Relaxed point defects in InSbS3 (Cmc21)

Each is one defect in a periodic cell, named by the atoms that it adds and removes. Nearby atoms may have rearranged, and its site needn't be the most stable one. Unless it was free, the lattice is the bulk crystal's, which may come from another functional.

One S vacancy (In10S29Sb10, charge +2), loosely relaxed in r2SCAN+rVV10:
49
Lattice="7.5719 0 -6.5893 5.679 9.521 0 5.679 -9.521 6.5893" pbc="T T T"
S 9.464 4.633 -5.593
S 11.333 7.795 -4.458
S 9.401 -1.572 -4.365
S 11.367 1.44 -4.288
In 11.293 -2.997 -3.357
In 13.261 6.435 -3.39
Sb 5.671 2.853 -3.289
In 9.393 6.558 -3.31
Sb 9.503 2.811 -3.248
Sb 13.297 2.759 -3.241
S 11.125 4.628 -2.361
S 9.45 -4.671 -2.303
S 7.589 4.944 -2.313
S 7.518 -1.519 -1.229
S 3.78 -1.421 -1.171
S 11.347 -1.428 -1.194
S 15.171 -1.439 -1.225
S 13.307 1.593 -0.993
S 5.67 1.707 -1.048
S 9.511 1.667 -1.015
S 17.136 1.651 -0.942
In 13.273 -6.195 -0.265
Sb 5.634 -2.832 -0.106
Sb 9.464 -2.83 -0.087
Sb 13.252 -2.697 -0.083
Sb 7.554 6.741 -0.043
In 9.511 -6.527 0.064
In 3.765 2.96 0.134
In 7.583 3.039 0.065
In 11.4 2.984 0.112
S 7.592 -4.886 1.011
S 11.368 -4.831 0.964
S 5.652 4.651 1.043
S 9.452 4.623 1.053
S 5.616 -1.63 2.091
S 9.439 -1.627 2.197
S 13.229 -1.536 2.161
S 7.581 1.413 2.201
S 11.368 1.414 2.23
S 9.515 -8.056 2.272
In 7.538 -2.974 3.177
Sb 7.571 -6.756 3.31
In 11.383 -2.953 3.263
Sb 9.445 2.78 3.297
S 9.732 -4.864 4.185
S 5.728 -4.623 4.19
S 11.344 -1.445 5.442
S 7.535 -7.882 5.618
Sb 9.458 -2.865 6.477

One S vacancy (In10S29Sb10, charge -2), loosely relaxed in r2SCAN+rVV10:
49
Lattice="7.5719 0 -6.5893 5.679 9.521 0 5.679 -9.521 6.5893" pbc="T T T"
S 9.41 4.53 -5.692
S 11.449 1.466 -4.467
S 9.429 -1.657 -4.414
S 11.429 7.909 -4.397
S 7.626 1.405 -4.286
In 11.313 -3.065 -3.312
Sb 13.215 2.825 -3.342
Sb 9.47 2.961 -3.272
In 13.219 6.399 -3.307
Sb 5.803 2.96 -3.216
S 9.507 -4.675 -2.313
S 7.592 4.58 -2.222
S 11.467 4.72 -2.208
S 7.625 -1.525 -1.177
S 15.105 -1.559 -1.088
S 11.37 -1.548 -1.124
S 17.069 1.385 -1.14
S 13.292 1.556 -1.103
S 3.823 -1.299 -0.957
S 9.542 1.636 -1.038
S 5.733 1.669 -1.005
Sb 5.633 -2.851 -0.061
Sb 7.58 6.79 -0.074
In 9.512 -6.678 -0.023
Sb 13.243 -2.99 -0.013
Sb 9.44 -2.841 -0.004
Sb 17.066 -2.844 0.005
In 3.768 3.014 -0.024
In 11.435 3.009 -0.028
In 7.647 3.059 0.009
In 13.264 -6.804 0.089
S 11.365 -5.149 0.821
S 7.582 -4.924 1.038
S 5.675 4.68 1.038
S 9.534 4.67 1.056
S 9.232 -1.508 2.137
S 11.385 1.362 2.123
S 7.692 1.468 2.141
S 9.313 -8.143 2.201
S 5.644 -1.713 2.23
In 14.518 -1.421 2.908
In 11.522 -2.724 3.062
Sb 7.565 -6.75 3.27
In 7.605 -3.077 3.297
Sb 9.507 2.703 3.279
S 9.489 -4.693 4.291
S 5.694 -4.513 4.494
S 7.623 -8.033 5.479
S 11.338 -1.368 5.567

One S vacancy (In10S29Sb10, charge +1, atomic moments summing to 0.5 μB), loosely relaxed in r2SCAN+rVV10:
49
Lattice="7.5719 0 -6.5893 5.679 9.521 0 5.679 -9.521 6.5893" pbc="T T T"
S 9.46 4.64 -5.597
S 9.4 -1.608 -4.355
S 11.347 7.86 -4.42
S 11.331 1.454 -4.347
In 11.304 -3.012 -3.329
Sb 5.793 2.784 -3.338
Sb 9.395 2.78 -3.311
Sb 13.249 2.777 -3.275
In 13.225 6.437 -3.337
In 9.433 6.54 -3.3
S 11.22 4.739 -2.386
S 9.453 -4.685 -2.306
S 7.595 4.889 -2.302
S 7.543 -1.488 -1.183
S 11.347 -1.426 -1.173
S 15.157 -1.422 -1.186
S 3.783 -1.43 -1.148
S 5.685 1.686 -1.068
S 13.29 1.61 -1.02
S 17.114 1.648 -0.981
S 9.493 1.674 -1.048
In 13.264 -6.243 -0.223
Sb 5.652 -2.83 -0.072
Sb 9.456 -2.814 -0.06
Sb 17.029 -2.842 -0.077
Sb 13.251 -2.714 -0.069
In 7.579 3.029 0.048
Sb 7.557 6.721 -0.036
In 9.499 -6.524 0.058
In 3.78 2.986 0.077
In 11.383 2.999 0.069
S 7.583 -4.895 0.993
S 11.371 -4.843 0.986
S 9.454 4.636 1.033
S 5.664 4.655 1.015
S 9.539 -8.057 2.239
S 5.646 -1.664 2.16
S 9.441 -1.607 2.189
S 13.23 -1.58 2.197
S 7.564 1.431 2.183
S 11.383 1.435 2.202
Sb 7.599 -6.739 3.299
In 7.596 -3.02 3.255
In 11.357 -2.996 3.261
Sb 9.451 2.785 3.286
S 9.599 -4.745 4.192
S 5.705 -4.647 4.215
S 11.342 -1.46 5.439
S 7.546 -7.883 5.599

One S vacancy (In10S29Sb10, charge -1, atomic moments summing to 0.7 μB), loosely relaxed in r2SCAN+rVV10:
49
Lattice="7.5719 0 -6.5893 5.679 9.521 0 5.679 -9.521 6.5893" pbc="T T T"
S 9.419 4.576 -5.679
S 9.415 -1.64 -4.389
S 11.434 1.449 -4.409
S 11.351 7.905 -4.375
S 7.582 1.411 -4.332
In 8.885 7.116 -3.571
In 11.329 -3.027 -3.353
Sb 13.237 2.837 -3.302
Sb 9.466 2.911 -3.267
In 13.192 6.439 -3.317
Sb 5.745 2.879 -3.246
S 9.513 -4.679 -2.321
S 7.62 4.618 -2.19
S 11.462 4.713 -2.235
S 7.585 -1.489 -1.182
S 11.371 -1.48 -1.197
S 15.139 -1.507 -1.17
S 3.752 -1.383 -1.058
S 17.069 1.508 -1.081
S 5.71 1.631 -1.018
S 9.526 1.633 -1.045
S 13.311 1.613 -1.049
Sb 13.255 -2.893 -0.124
Sb 5.643 -2.832 -0.094
Sb 9.466 -2.819 -0.053
In 9.516 -6.556 0.005
Sb 17.042 -2.831 -0.003
In 3.785 2.984 0.036
In 11.417 3.031 -0.013
In 7.623 3.051 -0.004
Sb 7.556 6.729 -0.033
In 13.275 -6.689 0.083
S 11.376 -4.974 0.907
S 7.585 -4.845 1.03
S 5.659 4.656 1.03
S 9.521 4.678 1.062
S 9.394 -1.536 2.138
S 11.424 1.391 2.121
S 7.701 1.474 2.142
S 9.38 -8.082 2.202
S 5.664 -1.657 2.183
In 7.617 -3.023 3.222
In 11.42 -2.887 3.235
Sb 7.587 -6.732 3.278
Sb 9.501 2.743 3.272
S 9.504 -4.638 4.252
S 5.708 -4.468 4.49
S 7.616 -7.978 5.502
S 11.332 -1.407 5.559

One Sb vacancy (In10S30Sb9, charge -3), relaxed in r2SCAN+rVV10:
49
Lattice="7.5719 0 -6.5893 5.679 9.521 0 5.679 -9.521 6.5893" pbc="T T T"
S 9.432 4.573 -5.634
S 9.439 -1.814 -4.46
S 7.596 1.441 -4.393
S 11.367 1.435 -4.419
S 11.33 7.907 -4.403
Sb 13.234 2.841 -3.362
In 11.265 -2.976 -3.342
Sb 5.694 2.856 -3.318
Sb 9.451 2.856 -3.33
In 13.294 6.576 -3.322
In 9.456 6.599 -3.163
S 11.412 4.895 -2.352
S 9.49 -4.745 -2.258
S 7.603 4.855 -2.311
S 7.595 -1.455 -1.092
S 11.355 -1.488 -1.09
S 15.092 -1.475 -1.144
S 3.858 -1.429 -1.149
S 13.238 1.617 -1.051
S 5.745 1.667 -1.06
S 9.444 1.669 -1.053
S 17.04 1.586 -1.037
Sb 5.556 -2.731 -0.069
In 13.261 -6.555 0.005
In 9.471 -6.522 -0.009
Sb 13.259 -2.853 -0.024
Sb 9.436 -2.849 -0.024
In 3.802 3.011 0.013
In 11.355 3.028 0.018
In 7.58 3.222 -0.04
S 7.591 -4.918 1.005
S 11.367 -4.919 0.978
S 5.633 4.612 0.992
S 9.503 4.603 1.018
S 7.585 1.489 2.113
S 9.465 -8.073 2.187
S 9.439 -1.655 2.214
S 5.649 -1.609 2.234
S 13.23 -1.629 2.224
S 11.367 1.423 2.165
Sb 9.44 2.826 3.24
Sb 7.563 -6.724 3.268
In 7.541 -3.029 3.286
In 11.383 -2.951 3.448
S 9.483 -4.687 4.241
S 5.667 -4.641 4.259
S 7.609 -7.947 5.525
S 11.3 -1.454 5.451
Sb 9.588 -2.753 6.515

One In vacancy (In9S30Sb10, charge -3), loosely relaxed in r2SCAN+rVV10:
49
Lattice="7.5719 0 -6.5893 5.679 9.521 0 5.679 -9.521 6.5893" pbc="T T T"
S 9.566 4.777 -5.514
S 9.456 -1.611 -4.406
S 11.342 1.462 -4.441
S 11.346 7.93 -4.364
S 7.604 1.326 -4.243
Sb 5.753 2.75 -3.375
Sb 9.38 2.786 -3.358
In 9.482 6.457 -3.353
Sb 13.218 2.835 -3.318
In 13.249 6.539 -3.296
S 9.488 -4.63 -2.329
S 7.591 4.854 -2.294
S 11.411 4.913 -2.282
S 3.785 -1.474 -1.194
S 11.395 -1.529 -1.158
S 7.541 -1.418 -1.165
S 15.113 -1.523 -1.132
S 17.025 1.628 -1.056
S 5.692 1.681 -1.036
S 9.511 1.658 -1.02
S 13.25 1.653 -1.043
Sb 13.247 -3.077 -0.052
Sb 5.7 -2.792 -0.066
Sb 7.552 6.72 -0.096
In 9.537 -6.517 0.028
Sb 9.499 -2.854 -0.042
Sb 16.991 -2.844 -0.03
In 3.725 3.039 -0.016
In 7.595 3.035 0.044
In 11.375 3.042 0.088
S 7.583 -4.84 0.941
S 9.457 4.693 0.942
S 5.688 4.668 0.996
S 11.241 -4.73 1.077
S 9.53 -8.099 2.136
S 13.225 -1.717 2.161
S 9.426 -1.609 2.205
S 5.652 -1.538 2.171
S 11.379 1.443 2.23
S 7.534 1.472 2.169
In 3.806 -3.016 3.228
In 11.321 -3.058 3.262
In 7.54 -3.002 3.254
Sb 7.592 -6.767 3.395
Sb 9.471 2.757 3.415
S 5.696 -4.598 4.109
S 9.45 -4.627 4.336
S 11.385 -1.447 5.375
S 7.63 -7.908 5.51

One interstitial S atom (In10S31Sb10, charge -2), loosely relaxed in r2SCAN+rVV10:
51
Lattice="7.5719 0 -6.5893 5.679 9.521 0 5.679 -9.521 6.5893" pbc="T T T"
S 9.473 4.753 -5.584
S 9.228 -0.865 -4.829
S 11.278 8.026 -4.522
S 11.394 1.58 -4.382
S 7.589 1.653 -4.4
S 9.652 -3.876 -3.601
In 7.576 -2.511 -3.381
In 11.067 -1.855 -3.417
In 9.455 6.545 -3.379
Sb 5.675 2.932 -3.323
Sb 9.524 2.915 -3.288
Sb 13.385 2.995 -3.181
S 11.503 5.109 -2.438
S 7.592 4.92 -2.293
S 9.51 -5.731 -1.33
S 3.74 -1.456 -1.245
S 15.169 -1.476 -1.218
S 12.967 1.328 -1.238
S 17.436 1.335 -1.191
S 9.428 1.483 -1.206
S 5.743 1.558 -1.17
S 7.554 -1.445 -1.07
S 11.241 -1.392 -0.961
Sb 9.393 -3.09 -0.086
Sb 5.638 -2.96 -0.135
Sb 13.208 -2.857 -0.052
In 15.207 1.701 -0.111
In 13.289 -6.424 0
In 3.862 2.933 -0.014
In 7.593 2.962 -0.041
Sb 7.584 6.791 -0.001
In 11.325 2.757 0.096
S 9.579 4.449 0.698
S 5.62 4.572 0.765
S 7.409 -4.765 1.102
S 11.469 -4.715 1.076
S 9.395 -1.746 2.065
S 13.231 -1.576 2.132
S 5.685 -1.508 2.156
S 11.394 1.42 2.244
S 7.572 1.547 2.217
S 9.555 -8.22 2.302
In 7.467 -3.064 3.21
In 11.37 -3.04 3.189
Sb 7.494 -6.657 3.27
Sb 9.353 3.011 3.451
S 9.435 -4.602 4.246
S 5.777 -4.79 4.414
S 11.404 -1.547 5.323
S 7.627 -7.859 5.543
Sb 9.476 -2.89 6.448

One interstitial Sb atom (In10S30Sb11, charge +5), relaxed in r2SCAN+rVV10:
51
Lattice="7.5719 0 -6.5893 5.679 9.521 0 5.679 -9.521 6.5893" pbc="T T T"
S 9.451 4.656 -5.584
S 7.635 1.467 -4.503
S 9.445 -1.548 -4.375
S 11.377 1.527 -4.427
S 11.349 7.937 -4.403
Sb 9.432 2.976 -3.56
In 11.31 -2.942 -3.302
Sb 5.746 2.726 -3.313
Sb 13.104 2.923 -3.273
In 13.265 6.579 -3.33
In 9.44 6.689 -3.274
S 11.498 4.811 -2.352
S 7.674 4.88 -2.315
S 9.508 -4.634 -2.246
S 17.085 1.614 -1.169
S 9.507 1.874 -1.177
S 3.846 -1.366 -1.088
S 15.063 -1.439 -1.082
S 5.814 1.628 -1.056
S 13.175 1.66 -1.091
S 7.668 -1.479 -1.008
S 11.26 -1.507 -0.998
In 13.262 -6.508 -0.087
Sb 9.455 -3.218 -0.068
In 7.565 3.232 -0.056
Sb 5.669 -2.756 0.012
Sb 13.213 -2.801 0.048
Sb 17.017 -2.773 -0.027
In 3.88 3.011 -0.033
In 11.412 3.185 0.003
Sb 7.565 6.812 -0.027
In 9.489 -6.768 0.071
Sb 9.398 0.15 0.742
S 11.279 -4.896 1.009
S 5.69 4.736 0.994
S 9.491 4.744 1.046
S 7.65 -4.897 1.057
S 7.643 1.467 2.048
S 11.212 1.454 2.095
S 5.661 -1.616 2.23
S 13.163 -1.571 2.233
S 9.514 -8.174 2.273
S 9.422 -1.953 2.323
In 11.441 -3.137 3.349
Sb 9.428 2.911 3.252
Sb 7.748 -6.717 3.361
In 7.418 -3.091 3.436
S 9.378 -4.86 4.298
S 5.579 -4.705 4.341
S 11.317 -1.452 5.438
S 7.653 -7.906 5.536

One interstitial Sb atom (In10S30Sb11, charge +3), loosely relaxed in r2SCAN+rVV10:
51
Lattice="7.5719 0 -6.5893 5.679 9.521 0 5.679 -9.521 6.5893" pbc="T T T"
S 9.5 4.66 -5.576
S 9.468 -1.505 -4.487
S 11.307 7.905 -4.455
S 7.586 1.388 -4.381
S 11.426 1.423 -4.375
In 13.236 6.553 -3.46
In 11.41 -2.722 -3.334
Sb 5.673 2.701 -3.274
Sb 9.483 2.779 -3.28
Sb 13.247 2.812 -3.281
In 9.471 6.48 -3.345
S 9.487 -4.463 -2.455
S 7.638 4.801 -2.315
S 11.398 4.856 -2.342
S 7.591 -1.441 -1.257
S 15.213 -1.42 -1.296
S 3.827 -1.438 -1.194
S 11.304 -1.409 -1.081
S 13.244 1.574 -1.05
S 5.7 1.571 -1.047
S 9.479 1.612 -1.019
S 17.011 2.001 -1.017
Sb 9.411 -2.951 -0.296
Sb 17.016 -2.903 -0.067
Sb 5.731 -2.745 -0.112
In 7.568 3.051 -0.066
In 11.362 3.072 -0.114
Sb 13.11 -2.796 0.036
Sb 7.7 6.733 -0.049
In 3.81 2.965 0.064
In 9.332 -6.615 0.209
In 13.34 -6.474 0.2
S 7.565 -4.892 0.936
S 11.429 -4.742 0.935
S 9.401 4.758 0.885
S 5.664 4.649 0.961
S 9.498 -1.894 2.11
S 5.782 -1.523 2.129
S 7.682 1.507 2.241
S 11.262 1.575 2.213
S 9.415 -8.165 2.272
S 13.154 -1.666 2.277
In 7.523 -3.148 3.212
Sb 9.468 3.232 3.166
In 11.394 -3.258 3.283
Sb 7.547 -6.74 3.384
Sb 9.455 -0.115 3.953
S 5.64 -4.54 4.248
S 9.454 -4.726 4.298
S 11.283 -1.466 5.322
S 7.541 -7.921 5.605

One interstitial Sb atom (In10S30Sb11, charge +2, atomic moments summing to 0.5 μB), loosely relaxed in r2SCAN+rVV10:
51
Lattice="7.5719 0 -6.5893 5.679 9.521 0 5.679 -9.521 6.5893" pbc="T T T"
S 9.499 4.655 -5.582
S 9.46 -1.493 -4.455
S 11.428 1.441 -4.433
S 11.317 7.909 -4.426
S 7.613 1.381 -4.338
Sb 13.254 2.838 -3.371
In 13.237 6.569 -3.419
In 11.405 -2.708 -3.315
Sb 5.642 2.701 -3.323
Sb 9.5 2.786 -3.29
In 9.473 6.493 -3.317
S 9.509 -4.485 -2.436
S 7.639 4.796 -2.282
S 11.4 4.874 -2.327
S 15.26 -1.439 -1.29
S 3.809 -1.422 -1.179
S 7.576 -1.423 -1.233
S 11.305 -1.398 -1.066
S 5.673 1.589 -1.13
S 9.485 1.605 -1.067
S 13.25 1.554 -1.138
S 17.03 1.943 -0.855
Sb 9.41 -2.93 -0.255
Sb 5.712 -2.72 -0.094
In 11.389 3.023 -0.115
In 7.558 3.069 -0.129
Sb 17.054 -2.9 -0.042
In 3.799 2.982 0.007
Sb 7.635 6.749 -0.028
Sb 13.093 -2.82 0.066
In 9.31 -6.668 0.177
In 13.352 -6.514 0.214
S 7.604 -4.907 0.935
S 11.474 -4.663 0.965
S 5.672 4.687 0.951
S 9.5 4.663 0.965
S 7.595 1.605 2.012
S 11.302 1.539 2.138
S 9.491 -1.859 2.157
S 5.781 -1.522 2.161
S 9.382 -8.186 2.277
S 13.162 -1.663 2.297
Sb 9.456 3.192 3.072
In 7.537 -3.163 3.224
In 11.386 -3.216 3.325
Sb 7.508 -6.775 3.356
Sb 9.334 -0.049 4.003
S 5.623 -4.562 4.226
S 9.469 -4.737 4.324
S 11.346 -1.487 5.41
S 7.54 -7.952 5.582

One interstitial In atom (In11S30Sb10, charge +3), loosely relaxed in r2SCAN+rVV10:
51
Lattice="7.5719 0 -6.5893 5.679 9.521 0 5.679 -9.521 6.5893" pbc="T T T"
S 9.454 4.601 -5.576
S 7.613 1.472 -4.509
S 9.454 -1.526 -4.361
S 11.369 1.513 -4.445
S 11.35 7.951 -4.363
Sb 9.429 2.934 -3.53
In 11.318 -2.97 -3.304
Sb 5.721 2.752 -3.314
Sb 13.139 2.88 -3.304
In 9.466 6.619 -3.252
In 13.27 6.59 -3.302
S 9.47 -4.578 -2.331
S 7.647 4.879 -2.32
S 11.473 4.854 -2.346
S 3.833 -1.384 -1.098
S 15.087 -1.405 -1.073
S 5.778 1.615 -1.057
S 13.184 1.631 -1.089
S 17.068 1.554 -1.125
S 9.497 1.783 -1.124
S 11.284 -1.481 -0.98
S 7.668 -1.442 -1.005
In 13.237 -6.505 -0.096
Sb 9.453 -3.209 -0.077
Sb 17.025 -2.766 -0.005
Sb 5.675 -2.744 0.034
In 3.861 3.029 -0.047
In 7.557 3.179 -0.029
In 11.398 3.167 -0.009
Sb 7.584 6.791 0.002
In 9.479 -6.739 0.06
Sb 13.234 -2.779 0.067
In 9.452 0.071 0.691
S 7.617 -4.924 1.023
S 11.322 -4.943 0.973
S 5.67 4.711 0.971
S 9.475 4.713 0.996
S 7.659 1.455 2.032
S 11.259 1.471 2.083
S 9.481 -8.146 2.264
S 9.436 -1.843 2.312
S 5.651 -1.574 2.26
S 13.183 -1.583 2.291
Sb 7.664 -6.7 3.329
Sb 9.441 2.847 3.26
In 11.418 -3.121 3.37
In 7.452 -3.018 3.435
S 9.416 -4.757 4.286
S 5.637 -4.629 4.306
S 7.631 -7.903 5.534
S 11.326 -1.454 5.462

One interstitial In atom (In11S30Sb10, charge +1), loosely relaxed in r2SCAN+rVV10:
51
Lattice="7.5719 0 -6.5893 5.679 9.521 0 5.679 -9.521 6.5893" pbc="T T T"
S 9.493 4.686 -5.593
S 9.436 -1.524 -4.441
S 7.583 1.446 -4.408
S 11.38 1.439 -4.416
S 11.321 7.919 -4.432
In 13.235 6.535 -3.414
In 11.373 -2.78 -3.309
Sb 5.658 2.748 -3.298
Sb 9.475 2.792 -3.297
Sb 13.241 2.83 -3.316
In 9.47 6.512 -3.321
S 9.519 -4.586 -2.494
S 7.624 4.838 -2.319
S 11.404 4.886 -2.344
S 7.564 -1.46 -1.219
S 15.155 -1.47 -1.211
S 3.798 -1.448 -1.164
S 11.334 -1.403 -1.097
S 5.69 1.581 -1.059
S 9.478 1.576 -1.071
S 13.288 1.592 -1.086
S 17.023 1.964 -0.975
Sb 9.442 -2.943 -0.225
Sb 17.034 -2.869 -0.064
Sb 5.711 -2.783 -0.091
In 7.576 3.018 -0.064
Sb 13.172 -2.769 0.021
In 3.803 2.993 0.024
In 11.373 2.976 -0.042
Sb 7.642 6.696 -0.035
In 13.307 -6.399 0.13
In 9.373 -6.554 0.199
S 7.553 -4.884 0.928
S 9.473 4.641 0.891
S 5.671 4.657 0.944
S 11.341 -4.776 1.001
S 9.458 -1.829 2.053
S 5.734 -1.552 2.165
S 7.637 1.532 2.185
S 11.356 1.488 2.181
S 9.436 -8.151 2.264
S 13.196 -1.609 2.268
In 11.386 -3.174 3.238
In 7.534 -3.099 3.242
Sb 9.445 3.161 3.16
Sb 7.529 -6.744 3.339
In 9.487 -0.067 3.982
S 9.462 -4.682 4.291
S 5.659 -4.57 4.252
S 11.373 -1.507 5.372
S 7.532 -7.892 5.586

One interstitial In atom (In11S30Sb10, charge +2, atomic moments summing to 0.7 μB), loosely relaxed in r2SCAN+rVV10:
51
Lattice="7.5719 0 -6.5893 5.679 9.521 0 5.679 -9.521 6.5893" pbc="T T T"
S 9.449 4.67 -5.633
S 7.622 1.469 -4.492
S 11.381 1.528 -4.451
S 11.344 7.966 -4.377
S 9.457 -1.534 -4.347
Sb 9.446 2.971 -3.527
In 11.328 -2.982 -3.301
Sb 5.716 2.756 -3.316
Sb 13.174 2.876 -3.301
In 13.252 6.572 -3.314
In 9.468 6.634 -3.244
S 11.414 4.88 -2.353
S 9.474 -4.603 -2.329
S 7.64 4.889 -2.32
S 9.485 1.836 -1.179
S 3.83 -1.357 -1.083
S 15.085 -1.431 -1.076
S 17.065 1.545 -1.119
S 13.189 1.614 -1.088
S 7.664 -1.477 -1.038
S 11.28 -1.493 -1.02
S 5.771 1.631 -1.046
In 13.242 -6.518 -0.073
Sb 9.46 -3.198 -0.072
In 3.841 3.044 -0.051
Sb 17.03 -2.768 -0.01
Sb 5.673 -2.746 0.026
In 7.558 3.189 -0.027
In 11.395 3.156 -0.022
Sb 7.582 6.815 0.005
In 9.474 -6.738 0.059
Sb 13.227 -2.794 0.062
In 9.444 0.075 0.673
S 11.326 -4.966 0.961
S 7.611 -4.932 1.012
S 5.674 4.715 0.986
S 9.476 4.713 1.01
S 7.622 1.472 2.049
S 11.297 1.471 2.087
S 9.482 -8.156 2.258
S 9.44 -1.886 2.336
S 5.666 -1.592 2.271
S 13.183 -1.583 2.281
Sb 7.645 -6.723 3.335
Sb 9.445 2.83 3.26
In 7.468 -3.06 3.437
In 11.417 -3.093 3.416
S 9.447 -4.77 4.308
S 5.639 -4.654 4.307
S 11.346 -1.409 5.487
S 7.621 -7.921 5.553

S in place of one Sb atom (In10S31Sb9, charge +1), loosely relaxed in r2SCAN+rVV10:
50
Lattice="7.5719 0 -6.5893 5.679 9.521 0 5.679 -9.521 6.5893" pbc="T T T"
S 9.492 4.718 -5.621
S 9.423 -1.657 -4.686
S 7.571 1.442 -4.448
S 11.371 1.415 -4.4
S 11.266 7.847 -4.276
Sb 5.673 2.784 -3.322
Sb 9.447 2.786 -3.307
Sb 13.244 2.781 -3.317
In 9.383 6.42 -3.253
In 13.199 6.413 -3.344
S 9.48 -4.59 -2.346
S 7.565 4.841 -2.291
S 11.344 4.817 -2.272
S 11.345 -1.441 -1.251
S 7.591 -1.494 -1.217
S 15.162 -1.446 -1.082
S 9.442 1.649 -1.056
S 17.069 1.592 -1.075
S 3.498 -1.498 -0.962
S 5.715 1.637 -1.049
S 13.277 1.609 -1.037
S 5.936 8.041 -0.982
Sb 9.493 -2.776 -0.072
Sb 13.222 -2.778 -0.057
S 7.546 7.054 -0.064
In 9.49 -6.53 0.005
In 13.242 -6.485 -0.014
Sb 5.735 -2.917 -0.014
Sb 16.97 -2.895 0.046
In 11.362 2.983 0.022
In 7.576 3.158 -0.009
In 3.822 2.985 0.051
S 7.538 -4.801 0.944
S 11.349 -4.865 0.964
S 5.644 4.665 1.012
S 9.507 4.686 0.989
S 7.592 1.483 2.114
S 9.459 -8.088 2.156
S 5.695 -1.655 2.203
S 13.219 -1.637 2.245
S 11.377 1.439 2.185
S 9.491 -1.607 2.257
In 3.819 -3.096 3.201
Sb 7.573 -6.7 3.271
In 11.372 -3.072 3.294
In 7.609 -2.982 3.338
Sb 9.466 2.794 3.257
S 5.725 -4.645 4.296
S 9.493 -4.623 4.317
S 7.592 -7.857 5.525

S in place of one In atom (In9S31Sb10, charge +3), relaxed in r2SCAN+rVV10:
50
Lattice="7.5719 0 -6.5893 5.679 9.521 0 5.679 -9.521 6.5893" pbc="T T T"
S 9.616 4.777 -5.483
S 9.411 -1.638 -4.416
S 11.31 1.468 -4.405
S 11.337 7.842 -4.416
S 7.494 1.192 -3.964
In 11.362 -2.851 -3.281
Sb 9.346 2.734 -3.348
Sb 5.69 2.769 -3.313
Sb 13.27 2.851 -3.338
In 9.472 6.457 -3.29
In 13.235 6.521 -3.249
S 9.564 -4.713 -2.283
S 7.549 4.789 -2.193
S 11.405 4.814 -2.239
S 17.326 1.608 -1.171
S 3.715 -1.473 -1.136
S 11.354 -1.486 -1.055
S 7.495 -1.407 -1.144
S 13.416 1.647 -1.129
S 9.519 1.659 -1.088
S 15.189 -1.494 -1.008
S 5.539 1.665 -1.036
S 13.272 -7.023 -0.371
In 11.426 3.055 -0.15
In 9.564 -6.411 -0.037
Sb 13.232 -3.071 0.002
Sb 16.995 -2.923 0.007
Sb 9.491 -2.801 0.01
Sb 5.667 -2.702 -0.01
In 7.542 2.983 -0.048
Sb 7.522 6.645 -0.033
In 3.743 3.062 0.094
S 7.585 -4.911 1.066
S 11.242 -4.757 1.1
S 9.406 4.62 1.069
S 5.688 4.718 1.06
S 9.442 -8.006 2.108
S 11.438 1.612 2.068
S 13.216 -1.783 2.187
S 9.469 -1.594 2.225
S 5.637 -1.437 2.18
S 7.664 1.518 2.165
Sb 7.587 -6.495 3.096
Sb 9.501 3.014 3.079
In 11.305 -3.069 3.303
In 7.523 -2.776 3.333
S 5.739 -4.588 4.018
S 9.421 -4.669 4.412
S 7.359 -7.904 5.459
S 11.362 -1.541 5.488

S in place of one In atom (In9S31Sb10, charge +1), loosely relaxed in r2SCAN+rVV10:
50
Lattice="7.5719 0 -6.5893 5.679 9.521 0 5.679 -9.521 6.5893" pbc="T T T"
S 9.537 4.771 -5.503
S 9.435 -1.637 -4.39
S 11.356 1.483 -4.448
S 11.309 7.904 -4.329
S 7.542 1.182 -4.001
Sb 13.256 2.855 -3.352
In 11.374 -2.887 -3.294
Sb 5.714 2.729 -3.317
Sb 9.353 2.74 -3.339
In 9.47 6.437 -3.294
In 13.237 6.544 -3.257
S 9.539 -4.69 -2.279
S 11.433 4.847 -2.254
S 7.585 4.797 -2.244
S 3.798 -1.451 -1.17
S 17.332 1.616 -1.17
S 11.325 -1.499 -1.057
S 7.508 -1.397 -1.125
S 9.494 1.643 -1.054
S 13.405 1.642 -1.105
S 15.124 -1.45 -1.037
S 5.506 1.662 -1.014
S 13.272 -7.026 -0.346
In 11.415 3.032 -0.127
Sb 7.565 6.683 -0.054
In 9.538 -6.409 -0.005
Sb 13.235 -3.043 0.004
Sb 9.483 -2.83 0.008
Sb 16.987 -2.82 0.034
Sb 5.685 -2.719 -0.028
In 7.529 2.998 -0.05
In 3.727 3.15 0.079
S 11.256 -4.764 1.042
S 5.73 4.697 1.024
S 7.544 -4.934 1.052
S 9.43 4.605 1.057
S 9.416 -8.037 2.12
S 11.369 1.569 2.089
S 13.204 -1.768 2.2
S 9.483 -1.612 2.228
S 5.673 -1.481 2.193
S 7.665 1.514 2.166
Sb 7.574 -6.546 3.122
Sb 9.502 3.006 3.086
In 11.316 -3.103 3.325
In 7.554 -2.842 3.359
S 5.667 -4.573 4.045
S 9.392 -4.659 4.32
S 11.436 -1.496 5.449
S 7.375 -7.942 5.529
